Relaxed structures: Pmmn Ag3Sn(100) on Cmce Ta3I7(110)

4 cells of Ag3Sn(100) on 1 of Ta3I7(110), with [001] along [1-10]; the film is strained by +4.6% and +1.8% in the plane and −2.9% along its normal. The learned potential PET-MAD placed the film on the substrate, for up to three pairs of terminations. DFT then relaxed up to 6 Å on each side of the interface, with the rest of the substrate held and the rest of the film rigid, and the same atoms of each slab alone.

The interface (60 Ag, 70 I, 20 Sn and 30 Ta atoms), relaxed in r2SCAN+rVV10:
180
Lattice="10.5116 0 0 0 12.5975 0 0 0 53.76" pbc="T T F"
I 7.622 3.243 6.642
I 5.231 6.158 6.849
I 9.07 6.451 7.92
I 6.636 9.377 8.276
Ta 6.79 4.962 8.873
I 4.831 2.965 9.125
I 2.531 6.083 9.43
Ta 5.117 7.212 9.445
Ta 7.756 7.567 10.099
I 8.569 3.316 10.293
I 3.85 9.322 10.827
Ta 4.53 4.956 11.06
I 9.871 6.587 11.641
I 2.041 3.138 11.696
Ta 7.262 5.373 11.667
I 7.601 9.662 11.954
I 10.305 0.176 12.088
Ta 5.606 7.627 12.22
I 5.843 3.254 12.858
I 3.569 0.003 13.107
I 3.385 6.28 13.264
I 1.119 9.57 13.502
Ta 1.325 1.324 14.159
I 7.182 6.475 14.251
I 9.901 3.35 14.384
I 7.609 0.176 14.693
I 4.912 9.448 14.66
Ta 10.206 11.678 14.7
Ta 2.423 11.274 15.298
I 3.072 3.027 15.527
I 8.957 9.57 16.08
Ta 9.607 1.324 16.31
Ta 1.824 0.919 16.908
I 7.118 3.149 16.947
I 4.421 12.421 16.914
I 2.129 9.247 17.224
I 4.848 6.123 17.357
Ta 0.193 11.274 17.448
I 0.399 3.027 18.106
I 8.626 6.299 18.355
I 8.47 0 18.505
I 6.185 9.326 18.755
Ta 6.391 4.975 19.412
I 1.737 12.421 19.503
I 4.455 2.949 19.636
I 2.163 6.123 19.946
I 9.978 9.448 19.913
Ta 4.761 7.218 19.952
Ta 7.489 7.623 20.55
I 8.138 3.271 20.78
I 3.512 9.326 21.333
Ta 4.161 4.975 21.562
I 1.672 3.149 22.2
Ta 6.89 5.38 22.16
I 9.487 6.475 22.167
I 7.195 9.649 22.476
I 9.914 0.176 22.609
Ta 5.259 7.623 22.701
I 5.465 3.271 23.358
I 3.18 0 23.608
I 3.025 6.299 23.757
I 0.739 9.57 24.007
Ta 0.946 1.324 24.664
I 6.803 6.475 24.756
I 9.521 3.35 24.889
I 7.229 0.176 25.198
I 4.532 9.448 25.165
Ta 9.826 11.678 25.205
Ta 2.043 11.274 25.802
I 2.693 3.027 26.032
I 8.578 9.57 26.585
Ta 9.227 1.324 26.815
Ta 1.444 0.919 27.412
I 4.042 12.421 27.419
I 6.738 3.149 27.452
I 1.749 9.247 27.729
I 4.468 6.123 27.861
Ta 10.325 11.274 27.953
I 0.021 3.038 28.596
I 8.273 6.34 28.854
I 8.088 0.011 29.001
I 5.789 9.364 29.186
Ta 6.063 5.006 29.925
I 1.335 12.443 30.026
I 4.11 2.919 30.253
Ta 4.405 7.24 30.418
I 9.589 9.498 30.409
I 1.792 5.991 30.462
Ta 7.122 7.718 31.018
I 7.837 3.334 31.353
I 3.017 9.319 31.733
Ta 3.91 5.055 32.043
Ta 6.538 5.514 32.624
I 9.136 6.645 32.716
I 6.732 9.775 32.914
Ta 4.838 7.691 33.126
I 5.113 3.385 34.007
I 2.566 6.239 34.164
I 6.466 6.777 35.216
I 3.822 9.481 35.393
Sn 8.029 11.465 37.471
Ag 10.503 0.368 37.648
Ag 2.854 2.085 37.647
Ag 5.413 3.485 37.635
Sn 8.14 4.851 37.642
Sn 2.679 4.985 37.555
Sn 2.613 11.819 37.648
Ag 5.361 0.395 37.697
Ag 8.049 1.897 37.673
Ag 0.154 3.449 37.693
Ag 0.058 6.51 37.687
Ag 2.662 8.075 37.695
Ag 0.115 9.971 37.705
Ag 5.541 9.998 37.656
Ag 5.188 6.412 37.78
Ag 8.194 8.329 37.759
Ag 3.579 9.911 39.845
Sn 0.999 1.849 39.932
Sn 0.883 8.246 39.918
Sn 6.113 8.236 39.896
Ag 8.821 0.301 39.992
Ag 3.651 0.398 40.047
Sn 6.218 1.961 39.965
Ag 8.913 3.451 40.038
Ag 3.629 3.583 39.999
Ag 0.962 5.052 40.017
Ag 6.272 5.057 39.991
Ag 3.533 6.641 40.012
Ag 8.825 6.604 39.967
Ag 8.843 9.901 40.005
Ag 0.951 11.394 40.04
Ag 6.226 11.389 39.991
Ag 0.108 0.36 42.303
Ag 5.364 0.36 42.303
Ag 2.796 1.933 42.303
Ag 8.052 1.933 42.303
Ag 0.113 3.504 42.304
Ag 5.369 3.504 42.304
Sn 2.775 5.082 42.303
Sn 8.031 5.082 42.303
Ag 0.108 6.659 42.303
Ag 5.364 6.659 42.303
Ag 2.796 8.231 42.303
Ag 8.052 8.231 42.303
Ag 0.113 9.803 42.304
Ag 5.369 9.803 42.304
Sn 2.775 11.381 42.303
Sn 8.031 11.381 42.303
Ag 3.6 0.288 44.623
Ag 8.855 0.288 44.623
Sn 0.931 1.933 44.633
Sn 6.187 1.933 44.633
Ag 3.597 3.579 44.624
Ag 8.853 3.579 44.624
Ag 1.012 5.086 44.603
Ag 6.268 5.086 44.603
Ag 3.6 6.587 44.623
Ag 8.855 6.587 44.623
Sn 0.931 8.232 44.633
Sn 6.187 8.232 44.633
Ag 3.597 9.878 44.624
Ag 8.853 9.878 44.624
Ag 1.012 11.384 44.603
Ag 6.268 11.384 44.603
Ag 0.13 0.29 46.88
Ag 5.386 0.29 46.88
Ag 2.835 1.932 46.851
Ag 8.091 1.932 46.851
Ag 0.135 3.576 46.878
Ag 5.391 3.576 46.878
Ag 0.13 6.589 46.88
Ag 5.386 6.589 46.88
Ag 2.835 8.231 46.851
Ag 8.091 8.231 46.851
Ag 0.135 9.875 46.878
Ag 5.391 9.875 46.878
Sn 2.805 5.088 47.137
Sn 8.06 5.088 47.137
Sn 2.805 11.387 47.137
Sn 8.06 11.387 47.137

The slab of Cmce Ta3I7(110) alone (70 I and 30 Ta atoms), relaxed in r2SCAN+rVV10:
100
Lattice="10.5116 0 0 0 12.5975 0 0 0 43.2" pbc="T T F"
I 7.622 3.243 7.189
I 5.231 6.158 7.396
I 9.07 6.451 8.467
I 6.636 9.377 8.823
Ta 6.79 4.962 9.42
I 4.831 2.965 9.672
I 2.531 6.083 9.977
Ta 5.117 7.212 9.992
Ta 7.756 7.567 10.646
I 8.569 3.316 10.84
I 3.85 9.322 11.373
Ta 4.53 4.956 11.607
I 2.041 3.138 12.243
Ta 7.262 5.373 12.214
I 9.871 6.587 12.188
I 7.601 9.662 12.5
I 10.305 0.176 12.635
Ta 5.606 7.627 12.766
I 5.843 3.254 13.405
I 3.569 0.003 13.653
I 3.385 6.28 13.81
I 1.119 9.57 14.049
Ta 1.325 1.324 14.706
I 7.182 6.475 14.798
I 9.901 3.35 14.931
I 7.609 0.176 15.24
I 4.912 9.448 15.207
Ta 10.206 11.678 15.247
Ta 2.423 11.274 15.844
I 3.072 3.027 16.074
I 8.957 9.57 16.627
Ta 9.607 1.324 16.857
Ta 1.824 0.919 17.454
I 7.118 3.149 17.494
I 4.421 12.421 17.461
I 2.129 9.247 17.771
I 4.848 6.123 17.903
Ta 0.193 11.274 17.995
I 0.399 3.027 18.652
I 8.626 6.299 18.902
I 8.47 0 19.052
I 6.185 9.326 19.301
Ta 6.391 4.975 19.959
I 1.737 12.421 20.05
I 4.455 2.949 20.183
I 2.163 6.123 20.493
Ta 4.761 7.218 20.499
I 9.978 9.448 20.46
Ta 7.489 7.623 21.097
I 8.138 3.271 21.327
I 3.512 9.326 21.879
Ta 4.161 4.975 22.109
I 1.672 3.149 22.747
Ta 6.89 5.38 22.707
I 9.487 6.475 22.713
I 7.195 9.649 23.023
I 9.914 0.176 23.156
Ta 5.259 7.623 23.247
I 5.465 3.271 23.905
I 3.18 0 24.154
I 3.025 6.299 24.304
I 0.739 9.57 24.554
Ta 0.946 1.324 25.211
I 6.803 6.475 25.303
I 9.521 3.35 25.435
I 7.229 0.176 25.745
I 4.532 9.448 25.712
Ta 9.826 11.678 25.752
Ta 2.043 11.274 26.349
I 2.693 3.027 26.579
I 8.578 9.57 27.132
Ta 9.227 1.324 27.362
Ta 1.444 0.919 27.959
I 6.738 3.149 27.999
I 4.042 12.421 27.966
I 1.749 9.247 28.276
I 4.468 6.123 28.408
Ta 10.325 11.274 28.5
I 0.022 3.039 29.143
I 8.251 6.309 29.413
I 8.087 0.002 29.546
I 5.818 9.348 29.804
Ta 6.026 5.001 30.486
I 1.339 12.429 30.57
I 4.052 2.943 30.713
I 1.782 6.035 31.008
Ta 4.355 7.265 30.961
I 9.596 9.458 30.96
Ta 7.098 7.617 31.615
I 7.792 3.265 31.838
I 3.081 9.292 32.387
Ta 3.908 5.044 32.563
I 9.13 6.511 33.247
Ta 6.569 5.357 33.258
I 6.818 9.612 33.53
Ta 4.875 7.611 33.761
I 5.026 3.221 34.39
I 2.586 6.134 34.733
I 6.407 6.44 35.826
I 4.044 9.336 35.978

The strained slab of Pmmn Ag3Sn(100) alone (60 Ag and 20 Sn atoms), relaxed in r2SCAN+rVV10:
80
Lattice="10.5116 0 0 0 12.5975 0 0 0 23.04" pbc="T T F"
Sn 2.778 5.081 6.752
Sn 8.033 5.081 6.752
Sn 2.778 11.384 6.752
Sn 8.033 11.385 6.752
Ag 0.112 0.281 6.917
Ag 5.367 0.288 6.917
Ag 0.113 3.591 6.918
Ag 5.367 3.58 6.918
Ag 0.11 6.576 6.919
Ag 5.369 6.565 6.918
Ag 0.111 9.893 6.92
Ag 5.369 9.9 6.919
Ag 2.847 1.931 6.96
Ag 8.107 1.934 6.962
Ag 2.858 8.23 6.965
Ag 8.107 8.234 6.964
Sn 0.908 8.234 9.149
Sn 6.159 8.233 9.146
Ag 3.595 0.303 9.21
Ag 8.852 0.3 9.209
Sn 0.906 1.935 9.15
Sn 6.167 1.934 9.153
Ag 3.594 3.564 9.21
Ag 8.852 3.568 9.21
Ag 0.995 5.085 9.226
Ag 6.251 5.08 9.226
Ag 3.597 6.596 9.21
Ag 8.85 6.602 9.21
Ag 3.596 9.868 9.21
Ag 8.85 9.866 9.211
Ag 0.995 11.384 9.226
Ag 6.25 11.386 9.226
Ag 0.105 0.362 11.521
Ag 5.36 0.362 11.521
Ag 2.793 1.934 11.522
Ag 8.049 1.934 11.522
Ag 0.109 3.506 11.522
Ag 5.365 3.506 11.522
Sn 2.771 5.084 11.522
Sn 8.027 5.084 11.522
Ag 0.105 6.661 11.521
Ag 5.36 6.661 11.521
Ag 2.793 8.233 11.522
Ag 8.049 8.233 11.522
Ag 0.109 9.804 11.522
Ag 5.365 9.804 11.522
Sn 2.771 11.383 11.522
Sn 8.027 11.383 11.522
Ag 3.596 0.289 13.842
Ag 8.852 0.289 13.842
Ag 3.593 3.581 13.843
Ag 8.849 3.581 13.843
Ag 1.008 5.087 13.822
Ag 6.264 5.087 13.822
Ag 3.596 6.588 13.842
Ag 8.852 6.588 13.842
Ag 3.593 9.879 13.843
Ag 8.849 9.879 13.843
Ag 1.008 11.386 13.822
Ag 6.264 11.386 13.822
Sn 0.927 1.935 13.852
Sn 6.183 1.935 13.852
Sn 0.927 8.234 13.852
Sn 6.183 8.234 13.852
Ag 0.127 0.292 16.099
Ag 5.383 0.292 16.099
Ag 2.832 1.934 16.07
Ag 8.087 1.934 16.07
Ag 0.131 3.578 16.097
Ag 5.387 3.578 16.097
Ag 0.127 6.59 16.099
Ag 5.383 6.59 16.099
Ag 2.832 8.233 16.07
Ag 8.087 8.233 16.07
Ag 0.131 9.877 16.097
Ag 5.387 9.877 16.097
Sn 2.801 5.09 16.355
Sn 8.057 5.09 16.355
Sn 2.801 11.389 16.355
Sn 8.057 11.389 16.355

The interface (60 Ag, 70 I, 20 Sn and 30 Ta atoms), relaxed in r2SCAN+rVV10:
180
Lattice="10.5116 0 0 0 12.5975 0 0 0 53.76" pbc="T T F"
I 5.286 6.057 7.033
I 8.992 6.204 8.034
I 6.574 9.34 8.454
Ta 6.738 5.055 9.213
I 4.864 2.961 9.277
I 2.548 6.144 9.645
I 10.201 9.4 9.593
Ta 5.142 7.242 9.663
Ta 7.917 7.657 10.27
I 8.518 3.251 10.402
I 3.879 9.343 11.044
Ta 4.518 4.978 11.278
I 2.06 3.143 11.88
Ta 7.269 5.376 11.88
I 9.861 6.446 11.904
I 7.57 9.651 12.214
I 10.315 0.17 12.304
Ta 5.633 7.644 12.423
I 5.837 3.268 13.071
I 3.569 0.003 13.318
I 3.397 6.3 13.475
I 1.119 9.57 13.713
Ta 1.325 1.324 14.37
I 7.182 6.475 14.461
I 9.901 3.35 14.594
I 7.609 0.176 14.904
I 4.912 9.448 14.871
Ta 10.206 11.678 14.911
Ta 2.423 11.274 15.508
I 3.072 3.027 15.738
I 8.957 9.57 16.291
Ta 9.607 1.324 16.52
Ta 1.824 0.919 17.118
I 4.421 12.421 17.125
I 7.118 3.149 17.158
I 2.129 9.247 17.434
I 4.848 6.123 17.567
Ta 0.193 11.274 17.659
I 0.399 3.027 18.316
I 8.626 6.299 18.566
I 8.47 0 18.715
I 6.185 9.326 18.965
Ta 6.391 4.975 19.622
I 1.737 12.421 19.714
I 4.455 2.949 19.847
I 9.978 9.448 20.123
I 2.163 6.123 20.156
Ta 4.761 7.218 20.163
Ta 7.489 7.623 20.761
I 8.138 3.271 20.99
I 3.512 9.326 21.543
Ta 4.161 4.975 21.773
I 1.672 3.149 22.41
Ta 6.89 5.38 22.371
I 9.487 6.475 22.377
I 7.195 9.649 22.687
I 9.914 0.176 22.82
Ta 5.259 7.623 22.911
I 5.465 3.271 23.569
I 3.18 0 23.818
I 3.025 6.299 23.968
I 0.739 9.57 24.217
Ta 0.946 1.324 24.875
I 6.803 6.475 24.966
I 9.521 3.35 25.099
I 7.229 0.176 25.409
I 4.532 9.448 25.376
Ta 9.826 11.678 25.415
Ta 2.043 11.274 26.013
I 2.693 3.027 26.243
I 8.578 9.57 26.796
Ta 9.227 1.324 27.025
Ta 1.444 0.919 27.623
I 4.042 12.421 27.629
I 6.738 3.149 27.663
I 1.749 9.247 27.939
I 4.468 6.123 28.072
Ta 10.325 11.274 28.163
I 0.029 3.034 28.814
I 8.278 6.306 29.033
I 8.085 12.594 29.21
I 5.835 9.342 29.469
Ta 6.049 4.963 30.085
I 1.325 12.44 30.236
I 4.085 2.972 30.36
I 9.61 9.452 30.644
I 1.823 6.16 30.699
Ta 4.423 7.227 30.656
Ta 7.175 7.637 31.235
I 7.816 3.245 31.456
I 3.195 9.39 32.119
Ta 3.806 4.975 32.3
Ta 6.547 5.382 32.765
I 9.157 6.459 32.888
I 1.533 3.247 33.162
Ta 4.983 7.606 33.314
I 6.867 9.657 33.273
I 5.199 3.283 34.089
I 2.704 6.514 34.501
I 6.499 6.538 35.441
Sn 3.044 9.939 37.089
Sn 2.941 3.168 37.177
Sn 8.356 3.262 37.158
Sn 8.404 9.864 37.152
Ag 3.143 0.255 37.273
Ag 8.395 0.257 37.266
Ag 5.715 1.73 37.286
Ag 0.379 1.768 37.255
Ag 5.431 4.572 37.344
Ag 0.41 4.7 37.28
Ag 0.532 8.447 37.286
Ag 5.501 8.58 37.326
Ag 0.444 11.368 37.278
Ag 5.739 11.395 37.251
Ag 3.038 6.498 37.419
Ag 8.849 6.654 37.428
Sn 1.118 6.564 39.514
Sn 6.464 6.582 39.476
Sn 1.313 0.318 39.572
Sn 6.536 0.257 39.588
Ag 9.182 1.846 39.617
Ag 3.95 1.867 39.625
Ag 1.279 3.395 39.649
Ag 6.573 3.399 39.603
Ag 9.129 4.884 39.59
Ag 3.879 4.954 39.626
Ag 3.869 8.169 39.583
Ag 9.205 8.332 39.609
Ag 6.592 9.747 39.619
Ag 1.347 9.794 39.637
Ag 3.955 11.247 39.599
Ag 9.213 11.324 39.614
Ag 3.121 0.281 41.919
Ag 8.376 0.281 41.919
Ag 0.437 1.852 41.92
Ag 5.693 1.852 41.92
Sn 3.099 3.431 41.919
Sn 8.355 3.431 41.919
Ag 0.432 5.008 41.919
Ag 5.688 5.008 41.919
Ag 3.121 6.58 41.919
Ag 8.376 6.58 41.919
Ag 0.437 8.151 41.92
Ag 5.693 8.151 41.92
Sn 3.099 9.729 41.919
Sn 8.355 9.729 41.919
Ag 0.432 11.306 41.919
Ag 5.688 11.306 41.919
Sn 1.255 0.282 44.249
Sn 6.511 0.282 44.249
Ag 3.921 1.927 44.24
Ag 9.177 1.927 44.24
Ag 1.336 3.434 44.219
Ag 6.592 3.434 44.219
Ag 3.924 4.935 44.239
Ag 9.179 4.935 44.239
Sn 1.255 6.581 44.249
Sn 6.511 6.581 44.249
Ag 3.921 8.226 44.24
Ag 9.177 8.226 44.24
Ag 1.336 9.733 44.219
Ag 6.592 9.733 44.219
Ag 3.924 11.234 44.239
Ag 9.179 11.234 44.239
Ag 3.159 0.281 46.467
Ag 8.415 0.281 46.467
Ag 0.459 1.925 46.494
Ag 5.715 1.925 46.494
Ag 0.455 4.937 46.496
Ag 5.71 4.937 46.496
Ag 3.159 6.58 46.467
Ag 8.415 6.58 46.467
Ag 0.459 8.224 46.494
Ag 5.715 8.224 46.494
Ag 0.455 11.236 46.496
Ag 5.71 11.236 46.496
Sn 3.129 3.437 46.753
Sn 8.384 3.437 46.753
Sn 3.129 9.735 46.753
Sn 8.384 9.735 46.753

The slab of Cmce Ta3I7(110) alone (70 I and 30 Ta atoms), relaxed in r2SCAN+rVV10:
100
Lattice="10.5116 0 0 0 12.5975 0 0 0 43.2" pbc="T T F"
I 5.286 6.057 7.367
I 8.992 6.204 8.367
I 6.574 9.34 8.788
Ta 6.738 5.055 9.547
I 4.864 2.961 9.611
I 10.201 9.4 9.927
I 2.548 6.144 9.979
Ta 5.142 7.242 9.997
Ta 7.917 7.657 10.604
I 8.518 3.251 10.736
I 3.879 9.343 11.378
Ta 4.518 4.978 11.612
I 2.06 3.143 12.214
Ta 7.269 5.376 12.214
I 9.861 6.446 12.238
I 7.57 9.651 12.547
I 10.315 0.17 12.638
Ta 5.633 7.644 12.757
I 5.837 3.268 13.405
I 3.569 0.003 13.651
I 3.397 6.3 13.808
I 1.119 9.57 14.046
Ta 1.325 1.324 14.704
I 7.182 6.475 14.795
I 9.901 3.35 14.928
I 7.609 0.176 15.238
I 4.912 9.448 15.204
Ta 10.206 11.678 15.244
Ta 2.423 11.274 15.842
I 3.072 3.027 16.072
I 8.957 9.57 16.624
Ta 9.607 1.324 16.854
Ta 1.824 0.919 17.452
I 7.118 3.149 17.491
I 4.421 12.421 17.458
I 2.129 9.247 17.768
I 4.848 6.123 17.901
Ta 0.193 11.274 17.992
I 0.399 3.027 18.65
I 8.626 6.299 18.899
I 8.47 0 19.049
I 6.185 9.326 19.299
Ta 6.391 4.975 19.956
I 1.737 12.421 20.048
I 4.455 2.949 20.18
I 2.163 6.123 20.49
Ta 4.761 7.218 20.497
I 9.978 9.448 20.457
Ta 7.489 7.623 21.094
I 8.138 3.271 21.324
I 3.512 9.326 21.877
Ta 4.161 4.975 22.107
I 1.672 3.149 22.744
Ta 6.89 5.38 22.704
I 9.487 6.475 22.711
I 7.195 9.649 23.02
I 9.914 0.176 23.153
Ta 5.259 7.623 23.245
I 5.465 3.271 23.902
I 3.18 0 24.152
I 3.025 6.299 24.301
I 0.739 9.57 24.551
Ta 0.946 1.324 25.208
I 6.803 6.475 25.3
I 9.521 3.35 25.433
I 7.229 0.176 25.742
I 4.532 9.448 25.709
Ta 9.826 11.678 25.749
Ta 2.043 11.274 26.346
I 2.693 3.027 26.576
I 8.578 9.57 27.129
Ta 9.227 1.324 27.359
Ta 1.444 0.919 27.957
I 6.738 3.149 27.996
I 4.042 12.421 27.963
I 1.749 9.247 28.273
I 4.468 6.123 28.405
Ta 10.325 11.274 28.497
I 0.021 3.026 29.155
I 8.244 6.296 29.416
I 8.084 12.594 29.541
I 5.821 9.336 29.811
Ta 6.012 4.982 30.479
I 1.323 12.435 30.567
I 4.085 2.977 30.672
I 1.784 6.163 30.982
Ta 4.348 7.255 30.953
I 9.575 9.445 30.983
Ta 7.099 7.596 31.613
I 7.778 3.244 31.828
I 3.144 9.354 32.465
Ta 3.774 4.987 32.601
Ta 6.549 5.324 33.242
I 9.114 6.454 33.23
I 1.458 3.24 33.285
Ta 4.931 7.537 33.644
I 6.794 9.625 33.599
I 5.066 3.265 34.432
I 2.687 6.418 34.842
I 6.384 6.531 35.834
